Relaxed structures: CrFeCoPb

In CrFeCoPb, every Cr atom was replaced by Mo or Ta. Each began in the structure of CrFeCoPb, and the atoms and the lattice relaxed within its symmetry.

CrFeCoPb (F-43m), spin-polarized, relaxed in r2SCAN+rVV10 (our DFT code):
{"group": "F-43m", "cell": {"a": 6.073}, "sites": [["Co", "4c", 0.25, 0.25, 0.25], ["Cr", "4a", 0, 0, 0], ["Fe", "4d", 0.25, 0.25, 0.75], ["Pb", "4b", 0, 0, 0.5]]}

CrFeCoPb (F-43m), spin-polarized, relaxed in HSE06 (our DFT code) (doubtful):
{"group": "F-43m", "cell": {"a": 6.564}, "sites": [["Co", "4c", 0.25, 0.25, 0.25], ["Cr", "4a", 0, 0, 0], ["Fe", "4d", 0.25, 0.25, 0.75], ["Pb", "4b", 0, 0, 0.5]]}

MoFeCoPb (F-43m), spin-polarized, relaxed in PBEsol (our DFT code):
{"group": "F-43m", "cell": {"a": 6.122}, "sites": [["Co", "4d", 0.25, 0.25, 0.75], ["Fe", "4c", 0.25, 0.25, 0.25], ["Mo", "4a", 0, 0, 0], ["Pb", "4b", 0, 0, 0.5]]}

MoFeCoPb (F-43m), spin-polarized, relaxed in LDA (GPAW):
{"group": "F-43m", "cell": {"a": 6.059}, "sites": [["Co", "4c", 0.25, 0.25, 0.25], ["Fe", "4d", 0.25, 0.25, 0.75], ["Mo", "4a", 0, 0, 0], ["Pb", "4b", 0, 0, 0.5]]}

MoFeCoPb (F-43m), spin-polarized, relaxed in r2SCAN-L (VASP):
{"group": "F-43m", "cell": {"a": 6.196}, "sites": [["Co", "4d", 0.25, 0.25, 0.75], ["Fe", "4c", 0.25, 0.25, 0.25], ["Mo", "4a", 0, 0, 0], ["Pb", "4b", 0, 0, 0.5]]}

MoFeCoPb (F-43m), spin-polarized, relaxed in r2SCAN+rVV10 (our DFT code):
{"group": "F-43m", "cell": {"a": 6.152}, "sites": [["Co", "4c", 0.25, 0.25, 0.25], ["Fe", "4d", 0.25, 0.25, 0.75], ["Mo", "4a", 0, 0, 0], ["Pb", "4b", 0, 0, 0.5]]}

MoFeCoPb (F-43m), spin-polarized, relaxed in HSE06 (our DFT code) (doubtful):
{"group": "F-43m", "cell": {"a": 6.296}, "sites": [["Co", "4c", 0.25, 0.25, 0.25], ["Fe", "4d", 0.25, 0.25, 0.75], ["Mo", "4a", 0, 0, 0], ["Pb", "4b", 0, 0, 0.5]]}

TaFeCoPb (F-43m), spin-polarized, relaxed in PBEsol (our DFT code):
{"group": "F-43m", "cell": {"a": 6.171}, "sites": [["Co", "4d", 0.25, 0.25, 0.75], ["Fe", "4c", 0.25, 0.25, 0.25], ["Pb", "4b", 0, 0, 0.5], ["Ta", "4a", 0, 0, 0]]}

TaFeCoPb (F-43m), spin-polarized, relaxed in LDA (GPAW):
{"group": "F-43m", "cell": {"a": 6.108}, "sites": [["Co", "4c", 0.25, 0.25, 0.25], ["Fe", "4d", 0.25, 0.25, 0.75], ["Pb", "4b", 0, 0, 0.5], ["Ta", "4a", 0, 0, 0]]}

TaFeCoPb (F-43m), spin-polarized, relaxed in r2SCAN+rVV10 (our DFT code):
{"group": "F-43m", "cell": {"a": 6.196}, "sites": [["Co", "4c", 0.25, 0.25, 0.25], ["Fe", "4d", 0.25, 0.25, 0.75], ["Pb", "4b", 0, 0, 0.5], ["Ta", "4a", 0, 0, 0]]}

TaFeCoPb (F-43m), spin-polarized, relaxed in HSE06 (our DFT code):
{"group": "F-43m", "cell": {"a": 6.289}, "sites": [["Co", "4c", 0.25, 0.25, 0.25], ["Fe", "4d", 0.25, 0.25, 0.75], ["Pb", "4b", 0, 0, 0.5], ["Ta", "4a", 0, 0, 0]]}

MoFeCoPb (F-43m), held on the lattice of CrFeCoPb, spin-polarized, relaxed in r2SCAN (our DFT code):
{"group": "F-43m", "cell": {"a": 6.106}, "sites": [["Co", "4d", 0.25, 0.25, 0.75], ["Fe", "4c", 0.25, 0.25, 0.25], ["Mo", "4a", 0, 0, 0], ["Pb", "4b", 0, 0, 0.5]]}

MoFeCoPb (F-43m), held on the lattice of CrFeCoPb, spin-polarized, relaxed in PBEsol (our DFT code):
{"group": "F-43m", "cell": {"a": 5.991}, "sites": [["Co", "4c", 0.25, 0.25, 0.25], ["Fe", "4d", 0.25, 0.25, 0.75], ["Mo", "4a", 0, 0, 0], ["Pb", "4b", 0, 0, 0.5]]}

MoFeCoPb (F-43m), held on the lattice of CrFeCoPb, spin-polarized, relaxed in LDA (GPAW):
{"group": "F-43m", "cell": {"a": 5.922}, "sites": [["Co", "4c", 0.25, 0.25, 0.25], ["Fe", "4d", 0.25, 0.25, 0.75], ["Mo", "4a", 0, 0, 0], ["Pb", "4b", 0, 0, 0.5]]}

MoFeCoPb (F-43m), held on the lattice of CrFeCoPb, spin-polarized, relaxed in r2SCAN-L (VASP):
{"group": "F-43m", "cell": {"a": 6.082}, "sites": [["Co", "4d", 0.25, 0.25, 0.75], ["Fe", "4c", 0.25, 0.25, 0.25], ["Mo", "4a", 0, 0, 0], ["Pb", "4b", 0, 0, 0.5]]}

MoFeCoPb (F-43m), held on the lattice of CrFeCoPb, spin-polarized, relaxed in r2SCAN+rVV10 (our DFT code):
{"group": "F-43m", "cell": {"a": 6.073}, "sites": [["Co", "4c", 0.25, 0.25, 0.25], ["Fe", "4d", 0.25, 0.25, 0.75], ["Mo", "4a", 0, 0, 0], ["Pb", "4b", 0, 0, 0.5]]}

MoFeCoPb (F-43m), held on the lattice of CrFeCoPb, spin-polarized, relaxed in HSE06 (our DFT code) (doubtful):
{"group": "F-43m", "cell": {"a": 6.564}, "sites": [["Co", "4d", 0.25, 0.25, 0.75], ["Fe", "4c", 0.25, 0.25, 0.25], ["Mo", "4a", 0, 0, 0], ["Pb", "4b", 0, 0, 0.5]]}
